Relaxed surfaces of HfAs2O7 (P21)

Miller indices refer to the conventional cell with roughly a = 5.1 Å, b = 8.6 Å, c = 7.4 Å, beta = 109.4°. A slab's termination, or an adsorbate's site, needn't be the most stable one. Unless it was free, the lattice is the bulk crystal's, which may come from another functional.

A (001) slab (8 As, 4 Hf and 28 O atoms), relaxed in r2SCAN:
40
Lattice="5.2091 0 0 0 8.5018 0 0 0 30.7663" pbc="T T F"
O 2.167 4.815 7.371
As 2.128 4.031 8.758
O 3.137 2.676 9.017
O 0.622 3.517 9.369
O 2.701 5.176 10.061
Hf 4.609 2.249 10.287
O 3.607 0.481 10.833
O 1.057 1.456 11.183
As 2.2 0.384 11.718
O 3.893 3.335 11.744
As 3.109 4.844 11.688
O 1.552 7.364 11.884
O 4.221 5.977 12.187
O 1.765 4.748 12.667
O 2.593 0.929 13.342
Hf 0.616 6.3 13.424
O 4.75 7.918 14.172
O 2.164 7.009 14.635
As 3.185 8.325 14.564
O 5.155 5.003 14.828
O 3.162 0.752 15.938
O 0.944 2.758 16.131
As 5.132 4.074 16.202
O 3.567 3.667 16.594
Hf 2.492 2.049 17.342
O 0.515 5.18 17.424
O 1.343 0.497 18.099
O 4.096 1.726 18.579
O 1.556 3.113 18.882
As 0.908 4.635 19.048
O 4.425 7.586 19.022
As 5.208 0.593 19.079
O 2.051 5.707 19.583
O 4.71 4.732 19.933
Hf 3.708 6.5 20.479
O 0.407 0.925 20.705
O 2.486 7.768 21.397
O 5.18 6.927 21.749
As 0.98 8.282 22.008
O 0.941 0.564 23.395
